Relaxed structures from a DFT study of Cl substituting for Rh at the coincidence interface of RhAl(110) with O-terminated α-quartz SiO2(0001)

They can include metastable forms and reference structures, such as a clean host or a free molecule. Learned potentials proposed many of the starting structures, and made any amorphous part.

A slab (Al61ClO72Rh60Si30, net moment 0.1 μB), relaxed in r2SCAN with the first 38 atoms held:
224
Lattice="0 8.4245 0 -14.8926 0 0 0 0 36.87" pbc="T T F"
Si -5.125 2.963 15.341
Si -7.641 7.001 15.289
Si -2.621 7.114 15.312
Si -10.2 2.523 15.372
Si -0.187 2.791 15.373
Si -12.622 6.789 15.406
O -1.437 8.027 15.895
O -3.936 3.695 16.121
O -11.61 2.44 16.175
O -14.025 6.661 16.205
O -8.972 6.839 16.205
O -6.437 7.47 16.239
O -1.427 2.673 16.416
O -6.325 2.757 16.416
O -9.073 2.814 16.507
O -14.063 3.468 16.507
O -3.625 6.866 16.564
O -11.574 7.216 16.624
Al -0.347 7.653 17.193
Al -12.498 3.417 17.413
Al -9.851 7.687 17.483
Al -3.614 3.521 17.828
Al -6.742 3.625 17.899
Al -0.682 3.595 17.859
Al -6.664 7.776 17.946
Al -9.608 3.59 18.023
Al -3.731 7.873 18.018
Rh -2.101 1.332 18.122
Al -12.581 7.77 18.12
Rh -14.122 1.272 18.214
Rh -8.294 1.284 18.189
Rh -11.154 1.368 18.217
Rh -5.258 1.433 18.183
Rh -11.219 5.459 18.215
Rh -14.065 5.607 18.196
Rh -8.239 5.644 18.19
Rh -5.18 5.597 18.221
Rh -2.212 5.625 18.195
O -2.749 1.035 6.499
O -8.439 1.5 6.645
O -6.136 5.408 6.628
O -11.153 5.582 6.606
O -4.101 1.057 6.682
O -13.623 1.513 6.816
O -1.944 4.703 6.779
O -10.154 6.41 7.567
O -5.233 6.353 7.575
O -12.614 2.353 7.749
O -7.537 2.225 7.77
Si -8.527 0.997 8.18
Si -3.429 1.279 8.244
Si -6.109 5.149 8.224
Si -11.075 5.219 8.18
Si -2.045 4.264 8.332
Si -13.467 1.124 8.382
O -2.779 2.787 8.406
O -10.401 3.881 8.716
O -7.963 8.016 8.658
O -12.765 8.185 8.82
O -2.747 8.322 8.807
O -5.371 3.91 8.884
O -9.788 1.351 9.119
O -0.624 3.973 9.095
O -2.642 5.586 9.11
O -4.755 1.387 9.22
O -7.346 5.526 9.182
O -12.264 5.624 9.19
O -14.658 1.446 9.415
Si -10.3 2.715 9.815
Si -7.878 6.906 9.822
Si -2.874 7.042 9.807
Si -12.751 6.986 9.907
Si -5.294 2.706 9.957
Si -0.334 2.789 10.14
O -11.738 2.402 10.496
O -9.327 6.581 10.476
O -14.213 6.782 10.521
O -4.344 6.966 10.496
O -6.757 2.419 10.594
O -1.681 2.394 10.93
O -9.271 3.175 10.969
O -1.808 7.322 11.014
O -6.887 7.451 10.974
O -4.26 3.161 11.122
O -11.749 7.338 11.13
O -14.118 3.273 11.21
Si -5.421 7.315 11.644
Si -12.656 2.884 11.743
Si -7.829 2.985 11.665
Si -10.259 7.104 11.69
Si -0.36 7.159 11.69
Si -2.863 2.931 11.886
O -9.689 0.086 12.223
O -7.355 4.411 12.238
O -5.077 0.289 12.391
O -12.022 4.199 12.415
O -14.748 0.049 12.514
O -2.445 4.347 12.542
O -12.723 1.697 12.84
O -0.383 5.97 12.783
O -5.463 6.132 12.751
O -7.978 1.952 12.901
O -10.267 6.045 12.926
O -3.006 1.811 13.031
Si -8.833 0.705 13.44
Si -6.4 4.995 13.406
Si -13.698 0.651 13.589
Si -4.081 0.746 13.585
Si -11.129 4.848 13.581
Si -1.36 4.96 13.559
O -5.506 3.806 14.016
O -0.426 3.776 14.144
O -3.324 7.839 14.069
O -7.842 8.046 14.074
O -10.203 3.737 14.289
O -12.767 7.931 14.273
O -9.878 1.15 14.602
O -7.311 5.573 14.606
O -12.121 5.423 14.739
O -14.468 1.421 14.796
O -4.812 1.446 14.835
O -2.077 5.683 14.8
Al -0.72 1.443 20.143
Al -6.706 1.46 20.133
Al -3.686 1.471 20.081
Rh -2.2 3.541 20.12
Rh -14.128 3.567 20.136
Al -6.684 5.68 20.122
Al -3.691 5.666 20.148
Al -0.729 5.673 20.113
Al -9.658 1.45 20.171
Al -12.637 1.463 20.167
Rh -11.142 3.546 20.186
Rh -8.148 3.572 20.155
Rh -5.184 3.568 20.156
Al -12.633 5.651 20.188
Al -9.664 5.677 20.159
Rh -14.136 7.744 20.189
Rh -11.119 7.768 20.184
Rh -8.161 7.779 20.181
Rh -5.185 7.796 20.162
Rh -2.221 7.799 20.171
Al -12.637 3.562 22.225
Al -9.652 3.568 22.224
Al -6.66 3.57 22.229
Al -3.697 3.564 22.213
Al -0.717 3.565 22.199
Rh -2.209 5.667 22.249
Al -12.635 7.778 22.216
Al -9.635 7.783 22.242
Al -6.684 7.788 22.217
Al -3.689 7.791 22.212
Al -0.729 7.778 22.227
Rh -14.124 1.457 22.259
Rh -11.143 1.463 22.288
Rh -8.161 1.479 22.273
Rh -5.181 1.473 22.257
Rh -2.214 1.478 22.265
Rh -14.132 5.674 22.272
Rh -11.139 5.679 22.274
Rh -8.157 5.672 22.267
Rh -5.186 5.681 22.258
Rh -14.123 3.576 24.332
Rh -11.135 3.583 24.346
Rh -8.158 3.576 24.35
Rh -2.214 3.58 24.343
Al -12.633 5.682 24.347
Al -9.645 5.682 24.35
Al -6.678 5.682 24.35
Al -3.703 5.676 24.343
Rh -14.123 7.788 24.344
Rh -11.14 7.791 24.344
Rh -5.19 7.791 24.331
Rh -2.213 7.784 24.339
Al -12.647 1.471 24.371
Al -9.642 1.478 24.373
Al -6.661 1.476 24.369
Al -3.698 1.475 24.375
Al -0.723 1.472 24.35
Rh -5.189 3.576 24.364
Al -0.724 5.676 24.356
Rh -8.158 7.8 24.353
Rh -14.137 1.478 26.442
Rh -11.138 1.48 26.421
Rh -2.198 1.478 26.434
Al -12.61 3.575 26.436
Rh -14.105 5.681 26.404
Rh -11.136 5.687 26.417
Rh -8.169 5.682 26.401
Rh -5.203 5.658 26.429
Rh -2.234 5.672 26.406
Al -3.718 7.793 26.437
Rh -8.141 1.502 26.453
Rh -5.194 1.502 26.482
Al -9.642 3.587 26.489
Al -6.663 3.584 26.535
Al -3.753 3.569 26.52
Al -0.708 3.565 26.462
Al -12.613 7.799 26.451
Al -9.653 7.799 26.459
Al -6.68 7.797 26.468
Al -0.716 7.8 26.461
Rh -2.213 3.667 28.447
Rh -11.163 3.555 28.463
Rh -14.071 3.666 28.468
Rh -8.138 3.714 28.506
Rh -14.102 7.697 28.465
Rh -2.193 7.67 28.461
Rh -11.146 7.81 28.467
Rh -8.212 7.827 28.454
Rh -5.163 7.781 28.458
Al -3.512 1.397 28.587
Al -12.752 1.455 28.626
Al -9.667 1.489 28.601
Al -12.58 5.698 28.646
Al -9.678 5.707 28.623
Al -3.713 5.686 28.571
Al -0.69 5.668 28.555
Al -6.741 5.813 28.553
Al -6.67 1.366 28.663
Rh -0.728 1.477 28.916
Al -0.697 3.336 30.325
Al -0.695 8.044 30.338
Cl -6.678 2.83 30.366

A slab (Al61O72Rh61Si30, net moment 0.1 μB), relaxed in r2SCAN with the first 38 atoms held:
224
Lattice="0 8.4245 0 -14.8926 0 0 0 0 36.87" pbc="T T F"
Si -5.125 2.963 15.341
Si -7.641 7.001 15.289
Si -2.621 7.114 15.312
Si -10.2 2.523 15.372
Si -0.187 2.791 15.373
Si -12.622 6.789 15.406
O -1.437 8.027 15.895
O -3.936 3.695 16.121
O -11.61 2.44 16.175
O -14.025 6.661 16.205
O -8.972 6.839 16.205
O -6.437 7.47 16.239
O -1.427 2.673 16.416
O -6.325 2.757 16.416
O -9.073 2.814 16.507
O -14.063 3.468 16.507
O -3.625 6.866 16.564
O -11.574 7.216 16.624
Al -0.347 7.653 17.193
Al -12.498 3.417 17.413
Al -9.851 7.687 17.483
Al -3.614 3.521 17.828
Al -6.742 3.625 17.899
Al -0.682 3.595 17.859
Al -6.664 7.776 17.946
Al -9.608 3.59 18.023
Al -3.731 7.873 18.018
Rh -2.101 1.332 18.122
Al -12.581 7.77 18.12
Rh -14.122 1.272 18.214
Rh -8.294 1.284 18.189
Rh -11.154 1.368 18.217
Rh -5.258 1.433 18.183
Rh -11.219 5.459 18.215
Rh -14.065 5.607 18.196
Rh -8.239 5.644 18.19
Rh -5.18 5.597 18.221
Rh -2.212 5.625 18.195
O -2.749 1.035 6.499
O -8.441 1.499 6.645
O -6.135 5.411 6.629
O -11.154 5.581 6.606
O -4.102 1.056 6.682
O -13.623 1.513 6.816
O -1.945 4.702 6.779
O -10.154 6.41 7.567
O -5.233 6.355 7.577
O -12.614 2.353 7.75
O -7.539 2.223 7.769
Si -8.528 0.997 8.18
Si -3.43 1.279 8.244
Si -11.076 5.219 8.18
Si -6.109 5.15 8.224
Si -2.045 4.264 8.332
Si -13.467 1.124 8.382
O -2.78 2.787 8.406
O -10.401 3.881 8.716
O -7.964 8.016 8.658
O -12.765 8.184 8.82
O -2.748 8.321 8.807
O -5.372 3.91 8.883
O -9.789 1.351 9.118
O -0.625 3.973 9.095
O -2.641 5.586 9.11
O -4.756 1.388 9.219
O -7.347 5.526 9.182
O -12.265 5.624 9.19
O -14.658 1.446 9.415
Si -10.301 2.714 9.815
Si -7.879 6.906 9.822
Si -2.874 7.042 9.807
Si -12.751 6.986 9.907
Si -5.294 2.707 9.957
Si -0.334 2.789 10.14
O -11.739 2.402 10.496
O -9.327 6.581 10.476
O -14.214 6.782 10.521
O -4.344 6.966 10.496
O -6.757 2.419 10.594
O -1.681 2.394 10.93
O -9.271 3.175 10.969
O -1.808 7.322 11.014
O -6.887 7.452 10.974
O -4.261 3.161 11.121
O -11.75 7.338 11.129
O -14.118 3.273 11.21
Si -5.422 7.315 11.644
Si -12.656 2.884 11.743
Si -7.829 2.985 11.664
Si -10.259 7.104 11.69
Si -0.361 7.159 11.69
Si -2.863 2.931 11.886
O -9.689 0.086 12.223
O -7.355 4.411 12.238
O -5.078 0.289 12.392
O -12.023 4.199 12.415
O -14.749 0.049 12.514
O -2.446 4.347 12.542
O -12.723 1.697 12.84
O -0.383 5.97 12.782
O -5.463 6.132 12.751
O -7.978 1.951 12.901
O -10.267 6.045 12.926
O -3.006 1.811 13.031
Si -8.834 0.704 13.44
Si -6.4 4.995 13.406
Si -13.698 0.651 13.589
Si -4.081 0.746 13.585
Si -11.13 4.848 13.581
Si -1.36 4.96 13.559
O -5.506 3.806 14.016
O -0.426 3.776 14.144
O -3.325 7.839 14.069
O -7.843 8.046 14.074
O -10.204 3.737 14.289
O -12.767 7.931 14.273
O -9.878 1.15 14.602
O -7.311 5.573 14.606
O -12.121 5.423 14.739
O -14.468 1.421 14.796
O -4.812 1.446 14.835
O -2.077 5.683 14.8
Al -0.717 1.442 20.143
Al -6.706 1.459 20.131
Al -3.684 1.47 20.079
Rh -2.198 3.542 20.118
Rh -14.126 3.567 20.136
Al -6.684 5.682 20.122
Al -3.69 5.667 20.148
Al -0.727 5.674 20.114
Al -9.661 1.449 20.17
Al -12.638 1.463 20.168
Rh -11.143 3.546 20.187
Rh -8.15 3.574 20.154
Rh -5.184 3.57 20.156
Al -12.633 5.651 20.191
Al -9.666 5.678 20.16
Rh -14.135 7.744 20.193
Rh -11.12 7.768 20.185
Rh -8.163 7.779 20.181
Rh -5.185 7.796 20.158
Rh -2.219 7.8 20.171
Al -12.639 3.562 22.229
Al -9.657 3.568 22.224
Al -6.663 3.572 22.221
Al -3.694 3.566 22.205
Al -0.711 3.566 22.2
Rh -2.205 5.667 22.248
Al -12.634 7.777 22.223
Al -9.638 7.781 22.244
Al -6.684 7.788 22.218
Al -3.687 7.791 22.211
Al -0.727 7.778 22.232
Rh -14.123 1.457 22.263
Rh -11.146 1.461 22.288
Rh -8.165 1.481 22.269
Rh -5.181 1.467 22.25
Rh -2.209 1.48 22.261
Rh -14.13 5.674 22.276
Rh -11.14 5.677 22.278
Rh -8.159 5.672 22.269
Rh -5.186 5.689 22.255
Rh -14.123 3.575 24.341
Rh -11.137 3.58 24.349
Rh -8.162 3.576 24.348
Rh -5.188 3.581 24.334
Rh -2.209 3.581 24.338
Al -3.698 5.682 24.341
Rh -14.123 7.787 24.349
Rh -11.138 7.787 24.349
Rh -8.16 7.796 24.349
Rh -5.19 7.79 24.335
Rh -2.211 7.786 24.337
Al -12.646 1.468 24.378
Al -9.655 1.472 24.367
Al -6.665 1.473 24.352
Al -3.687 1.472 24.362
Al -0.722 1.471 24.359
Al -12.633 5.681 24.356
Al -9.643 5.681 24.361
Al -6.679 5.684 24.353
Al -0.721 5.679 24.364
Rh -14.135 1.473 26.447
Rh -11.141 1.472 26.427
Rh -8.16 1.472 26.416
Rh -5.186 1.473 26.417
Rh -2.197 1.468 26.44
Al -3.718 3.573 26.45
Rh -14.103 5.682 26.413
Rh -11.13 5.685 26.42
Rh -8.161 5.686 26.421
Rh -5.195 5.684 26.41
Rh -2.229 5.685 26.407
Al -12.609 3.573 26.459
Al -9.647 3.577 26.485
Al -6.678 3.578 26.478
Al -0.72 3.564 26.474
Al -12.609 7.794 26.461
Al -9.648 7.791 26.485
Al -6.677 7.791 26.481
Al -3.722 7.794 26.452
Al -0.719 7.802 26.476
Rh -11.14 3.56 28.478
Rh -8.161 3.576 28.475
Rh -5.187 3.561 28.47
Rh -14.099 3.675 28.476
Rh -2.234 3.676 28.472
Rh -14.099 7.692 28.476
Rh -2.234 7.69 28.472
Rh -11.14 7.806 28.48
Rh -8.162 7.79 28.477
Rh -5.188 7.808 28.471
Al -12.752 1.471 28.632
Al -9.644 1.472 28.623
Al -6.678 1.472 28.622
Al -3.579 1.472 28.628
Al -9.654 5.683 28.63
Al -6.67 5.683 28.627
Al -3.759 5.685 28.647
Al -0.72 5.683 28.557
Al -12.573 5.682 28.652
Rh -0.724 1.471 28.9
Al -0.722 3.316 30.333
Al -0.722 8.05 30.333

A slab (Al61ClO72Rh60Si30, net moment 0.1 μB), relaxed in r2SCAN with the first 38 atoms held:
224
Lattice="0 8.4245 0 -14.8926 0 0 0 0 36.87" pbc="T T F"
Si -5.125 2.963 15.341
Si -7.641 7.001 15.289
Si -2.621 7.114 15.312
Si -10.2 2.523 15.372
Si -0.187 2.791 15.373
Si -12.622 6.789 15.406
O -1.437 8.027 15.895
O -3.936 3.695 16.121
O -11.61 2.44 16.175
O -14.025 6.661 16.205
O -8.972 6.839 16.205
O -6.437 7.47 16.239
O -1.427 2.673 16.416
O -6.325 2.757 16.416
O -9.073 2.814 16.507
O -14.063 3.468 16.507
O -3.625 6.866 16.564
O -11.574 7.216 16.624
Al -0.347 7.653 17.193
Al -12.498 3.417 17.413
Al -9.851 7.687 17.483
Al -3.614 3.521 17.828
Al -6.742 3.625 17.899
Al -0.682 3.595 17.859
Al -6.664 7.776 17.946
Al -9.608 3.59 18.023
Al -3.731 7.873 18.018
Rh -2.101 1.332 18.122
Al -12.581 7.77 18.12
Rh -14.122 1.272 18.214
Rh -8.294 1.284 18.189
Rh -11.154 1.368 18.217
Rh -5.258 1.433 18.183
Rh -11.219 5.459 18.215
Rh -14.065 5.607 18.196
Rh -8.239 5.644 18.19
Rh -5.18 5.597 18.221
Rh -2.212 5.625 18.195
O -2.748 1.036 6.499
O -8.439 1.5 6.645
O -6.137 5.407 6.627
O -11.154 5.581 6.606
O -4.101 1.056 6.682
O -13.624 1.513 6.815
O -1.944 4.702 6.778
O -10.154 6.41 7.567
O -5.234 6.353 7.573
O -12.614 2.352 7.749
O -7.538 2.225 7.77
Si -8.527 0.997 8.18
Si -3.429 1.279 8.244
Si -6.11 5.149 8.223
Si -11.076 5.219 8.18
Si -2.045 4.264 8.331
Si -13.468 1.123 8.382
O -2.779 2.787 8.406
O -10.401 3.881 8.715
O -7.963 8.016 8.658
O -12.765 8.184 8.82
O -2.747 8.321 8.808
O -5.371 3.91 8.883
O -9.788 1.351 9.119
O -0.624 3.973 9.095
O -2.641 5.585 9.11
O -4.755 1.387 9.219
O -7.346 5.526 9.182
O -12.265 5.623 9.189
O -14.658 1.445 9.415
Si -10.3 2.715 9.815
Si -7.878 6.906 9.822
Si -2.874 7.041 9.807
Si -12.751 6.986 9.907
Si -5.293 2.706 9.957
Si -0.334 2.789 10.14
O -11.738 2.402 10.496
O -9.327 6.581 10.476
O -14.213 6.782 10.521
O -4.344 6.965 10.496
O -6.757 2.419 10.594
O -1.681 2.394 10.929
O -9.271 3.176 10.968
O -1.808 7.322 11.014
O -6.887 7.451 10.974
O -4.26 3.161 11.122
O -11.749 7.338 11.129
O -14.118 3.273 11.21
Si -5.421 7.315 11.644
Si -12.656 2.884 11.743
Si -7.829 2.985 11.664
Si -10.259 7.104 11.69
Si -0.36 7.159 11.691
Si -2.863 2.932 11.886
O -9.689 0.086 12.223
O -7.354 4.411 12.237
O -5.077 0.289 12.391
O -12.023 4.199 12.416
O -14.748 0.049 12.514
O -2.445 4.347 12.542
O -12.723 1.697 12.84
O -0.383 5.97 12.783
O -5.463 6.132 12.751
O -7.978 1.952 12.9
O -10.267 6.045 12.926
O -3.006 1.811 13.031
Si -8.834 0.704 13.44
Si -6.4 4.995 13.406
Si -13.698 0.651 13.589
Si -4.081 0.746 13.584
Si -11.129 4.848 13.581
Si -1.36 4.96 13.559
O -5.506 3.806 14.017
O -0.426 3.776 14.144
O -3.324 7.839 14.069
O -7.843 8.046 14.074
O -10.203 3.737 14.289
O -12.767 7.931 14.273
O -9.878 1.15 14.602
O -7.311 5.573 14.606
O -12.12 5.423 14.739
O -14.468 1.421 14.796
O -4.811 1.446 14.835
O -2.077 5.683 14.8
Al -0.717 1.443 20.142
Al -6.709 1.461 20.13
Al -3.683 1.472 20.079
Rh -2.198 3.542 20.117
Rh -14.127 3.568 20.136
Al -6.684 5.683 20.122
Al -3.69 5.669 20.148
Al -0.728 5.675 20.113
Al -9.661 1.45 20.168
Al -12.638 1.462 20.167
Rh -11.142 3.545 20.186
Rh -8.149 3.575 20.157
Rh -5.185 3.571 20.157
Al -12.632 5.651 20.189
Al -9.666 5.678 20.159
Rh -14.134 7.743 20.193
Rh -11.119 7.768 20.186
Rh -8.163 7.78 20.186
Rh -5.187 7.798 20.16
Rh -2.22 7.801 20.173
Rh -5.183 1.469 22.248
Al -12.637 3.563 22.226
Al -9.661 3.571 22.225
Al -6.662 3.576 22.225
Al -3.693 3.569 22.206
Al -0.712 3.567 22.197
Al -12.634 7.777 22.223
Al -9.641 7.781 22.248
Al -6.683 7.789 22.22
Al -3.688 7.793 22.212
Al -0.727 7.779 22.232
Rh -14.122 1.456 22.261
Rh -11.143 1.46 22.287
Rh -8.167 1.484 22.271
Rh -2.208 1.482 22.262
Rh -14.129 5.675 22.275
Rh -11.141 5.678 22.279
Rh -8.16 5.674 22.27
Rh -5.185 5.693 22.258
Rh -2.206 5.67 22.251
Al -6.671 1.478 24.344
Al -3.699 1.48 24.344
Rh -14.12 3.573 24.334
Rh -8.17 3.583 24.349
Rh -5.185 3.584 24.335
Rh -2.204 3.583 24.34
Al -3.696 5.683 24.348
Rh -8.16 7.798 24.348
Rh -5.185 7.795 24.349
Rh -2.211 7.793 24.346
Al -12.634 1.471 24.366
Al -9.66 1.477 24.372
Al -0.713 1.476 24.356
Rh -11.143 3.579 24.351
Al -12.634 5.682 24.359
Al -9.649 5.683 24.361
Al -6.676 5.687 24.352
Al -0.722 5.68 24.351
Rh -14.123 7.79 24.357
Rh -11.144 7.789 24.361
Rh -14.112 1.487 26.436
Rh -11.152 1.488 26.442
Rh -8.163 1.479 26.415
Rh -5.19 1.508 26.414
Rh -2.204 1.507 26.414
Rh -14.126 5.674 26.411
Rh -11.136 5.674 26.416
Rh -8.161 5.691 26.421
Rh -5.19 5.661 26.416
Rh -2.205 5.662 26.42
Al -12.634 3.579 26.475
Al -9.655 3.583 26.509
Al -6.704 3.585 26.463
Al -3.695 3.584 26.481
Al -0.69 3.582 26.485
Al -12.63 7.789 26.48
Al -9.652 7.795 26.474
Al -6.674 7.797 26.475
Al -3.699 7.796 26.464
Al -0.72 7.794 26.466
Rh -5.196 7.797 28.45
Rh -2.201 7.797 28.45
Rh -8.142 3.58 28.492
Rh -5.198 3.586 28.539
Rh -14.09 3.656 28.507
Rh -11.192 3.664 28.502
Rh -14.145 7.807 28.457
Rh -11.118 7.806 28.461
Rh -8.161 7.796 28.472
Al -3.703 1.401 28.556
Al -9.642 1.486 28.594
Al -6.674 1.462 28.647
Al -0.72 1.475 28.613
Rh -2.214 3.581 28.552
Al -9.646 5.693 28.631
Al -0.714 5.704 28.648
Al -12.635 5.783 28.582
Al -3.7 5.77 28.559
Al -12.632 1.38 28.686
Al -6.68 5.708 28.652
Al -3.714 3.589 30.368
Cl -12.6 2.797 30.529

A slab (Al61O72Rh61Si30, net moment 1.6 μB), relaxed in r2SCAN with the first 38 atoms held:
224
Lattice="0 8.4245 0 -14.8926 0 0 0 0 36.87" pbc="T T F"
Si -5.125 2.963 15.341
Si -7.641 7.001 15.289
Si -2.621 7.114 15.312
Si -10.2 2.523 15.372
Si -0.187 2.791 15.373
Si -12.622 6.789 15.406
O -1.437 8.027 15.895
O -3.936 3.695 16.121
O -11.61 2.44 16.175
O -14.025 6.661 16.205
O -8.972 6.839 16.205
O -6.437 7.47 16.239
O -1.427 2.673 16.416
O -6.325 2.757 16.416
O -9.073 2.814 16.507
O -14.063 3.468 16.507
O -3.625 6.866 16.564
O -11.574 7.216 16.624
Al -0.347 7.653 17.193
Al -12.498 3.417 17.413
Al -9.851 7.687 17.483
Al -3.614 3.521 17.828
Al -6.742 3.625 17.899
Al -0.682 3.595 17.859
Al -6.664 7.776 17.946
Al -9.608 3.59 18.023
Al -3.731 7.873 18.018
Rh -2.101 1.332 18.122
Al -12.581 7.77 18.12
Rh -14.122 1.272 18.214
Rh -8.294 1.284 18.189
Rh -11.154 1.368 18.217
Rh -5.258 1.433 18.183
Rh -11.219 5.459 18.215
Rh -14.065 5.607 18.196
Rh -8.239 5.644 18.19
Rh -5.18 5.597 18.221
Rh -2.212 5.625 18.195
O -2.749 1.035 6.498
O -8.44 1.499 6.645
O -6.135 5.409 6.628
O -11.153 5.582 6.607
O -4.101 1.056 6.682
O -13.623 1.513 6.816
O -1.945 4.703 6.779
O -10.153 6.41 7.568
O -5.233 6.354 7.576
O -12.614 2.353 7.749
O -7.538 2.224 7.769
Si -8.527 0.997 8.18
Si -3.429 1.279 8.245
Si -6.109 5.15 8.224
Si -11.075 5.219 8.18
Si -2.045 4.264 8.332
Si -13.467 1.124 8.382
O -2.779 2.786 8.406
O -10.401 3.881 8.716
O -7.963 8.016 8.658
O -12.764 8.184 8.821
O -2.747 8.321 8.807
O -5.371 3.91 8.883
O -9.789 1.351 9.119
O -0.624 3.973 9.095
O -2.641 5.585 9.11
O -4.755 1.388 9.22
O -7.346 5.526 9.182
O -12.264 5.624 9.19
O -14.658 1.446 9.415
Si -10.3 2.715 9.815
Si -7.878 6.906 9.822
Si -2.874 7.041 9.807
Si -12.75 6.986 9.907
Si -5.294 2.707 9.957
Si -0.333 2.789 10.14
O -11.739 2.402 10.496
O -9.327 6.581 10.476
O -14.213 6.782 10.521
O -4.343 6.966 10.496
O -6.757 2.419 10.594
O -1.681 2.394 10.929
O -9.271 3.175 10.969
O -1.808 7.322 11.014
O -6.887 7.451 10.974
O -4.26 3.161 11.122
O -11.749 7.338 11.13
O -14.118 3.273 11.211
Si -5.421 7.315 11.644
Si -12.655 2.884 11.743
Si -7.829 2.985 11.664
Si -10.259 7.104 11.69
Si -0.36 7.159 11.69
Si -2.863 2.931 11.886
O -9.689 0.086 12.223
O -7.354 4.411 12.237
O -5.077 0.289 12.391
O -12.022 4.199 12.415
O -14.748 0.049 12.514
O -2.445 4.347 12.542
O -12.723 1.697 12.84
O -0.383 5.97 12.783
O -5.463 6.132 12.751
O -7.978 1.952 12.901
O -10.267 6.045 12.927
O -3.006 1.811 13.031
Si -8.833 0.705 13.44
Si -6.4 4.995 13.406
Si -13.698 0.651 13.589
Si -4.081 0.746 13.585
Si -11.129 4.848 13.581
Si -1.36 4.96 13.559
O -5.506 3.806 14.017
O -0.426 3.776 14.144
O -3.324 7.839 14.069
O -7.843 8.046 14.074
O -10.203 3.737 14.289
O -12.767 7.931 14.273
O -9.878 1.15 14.602
O -7.311 5.573 14.606
O -12.121 5.423 14.739
O -14.468 1.421 14.796
O -4.811 1.446 14.835
O -2.077 5.683 14.8
Al -0.718 1.442 20.142
Al -6.708 1.46 20.13
Al -3.684 1.471 20.079
Rh -2.198 3.542 20.117
Rh -14.127 3.568 20.134
Al -6.683 5.683 20.123
Al -3.69 5.669 20.149
Al -0.728 5.675 20.114
Al -9.66 1.45 20.169
Al -12.638 1.463 20.166
Rh -11.142 3.546 20.185
Rh -8.149 3.575 20.156
Rh -5.184 3.57 20.155
Al -12.632 5.651 20.189
Al -9.666 5.678 20.16
Rh -14.134 7.744 20.192
Rh -11.119 7.768 20.185
Rh -8.163 7.78 20.186
Rh -5.186 7.797 20.16
Rh -2.22 7.801 20.173
Rh -5.183 1.467 22.249
Al -12.637 3.562 22.223
Al -9.662 3.57 22.224
Al -6.66 3.575 22.222
Al -3.694 3.568 22.204
Al -0.711 3.567 22.197
Al -12.634 7.777 22.222
Al -9.641 7.781 22.248
Al -6.683 7.788 22.222
Al -3.687 7.792 22.214
Al -0.727 7.779 22.233
Rh -14.123 1.456 22.259
Rh -11.143 1.46 22.285
Rh -8.166 1.482 22.27
Rh -2.209 1.48 22.263
Rh -14.129 5.674 22.275
Rh -11.141 5.678 22.278
Rh -8.159 5.674 22.27
Rh -5.184 5.692 22.258
Rh -2.206 5.669 22.252
Al -6.671 1.475 24.348
Al -3.699 1.477 24.349
Rh -14.118 3.571 24.33
Rh -11.144 3.578 24.347
Rh -8.167 3.58 24.343
Rh -5.185 3.582 24.334
Rh -2.207 3.581 24.337
Al -3.696 5.682 24.348
Rh -2.21 7.791 24.35
Al -12.633 1.468 24.367
Al -9.66 1.473 24.371
Al -0.713 1.472 24.355
Al -12.634 5.683 24.362
Al -9.652 5.684 24.363
Al -6.675 5.686 24.353
Al -0.718 5.68 24.354
Rh -14.121 7.791 24.353
Rh -11.147 7.79 24.358
Rh -8.161 7.796 24.351
Rh -5.185 7.793 24.35
Rh -14.116 1.487 26.436
Rh -11.149 1.488 26.44
Rh -8.164 1.474 26.418
Rh -5.19 1.504 26.418
Rh -2.203 1.5 26.419
Rh -14.126 5.671 26.408
Rh -11.136 5.673 26.413
Rh -8.16 5.691 26.419
Rh -5.19 5.658 26.418
Rh -2.208 5.662 26.42
Al -12.632 3.582 26.48
Al -9.643 3.58 26.473
Al -6.701 3.581 26.461
Al -3.697 3.58 26.479
Al -0.701 3.579 26.454
Al -12.63 7.786 26.493
Al -9.659 7.794 26.479
Al -6.674 7.794 26.478
Al -3.7 7.794 26.468
Al -0.713 7.791 26.47
Rh -14.124 3.628 28.509
Rh -11.143 3.632 28.503
Rh -8.154 3.578 28.475
Rh -5.195 3.581 28.539
Rh -2.21 3.576 28.539
Rh -14.139 7.764 28.463
Rh -11.123 7.765 28.468
Rh -8.168 7.796 28.474
Rh -5.197 7.793 28.455
Rh -2.194 7.795 28.454
Al -3.699 1.395 28.56
Al -9.667 1.481 28.624
Al -6.683 1.459 28.646
Al -0.693 1.469 28.641
Al -9.653 5.682 28.63
Al -6.684 5.704 28.647
Al -0.708 5.69 28.641
Al -3.7 5.768 28.56
Al -12.633 1.371 28.707
Al -12.631 5.705 28.69
Al -3.707 3.582 30.368
Rh -12.623 2.955 30.475
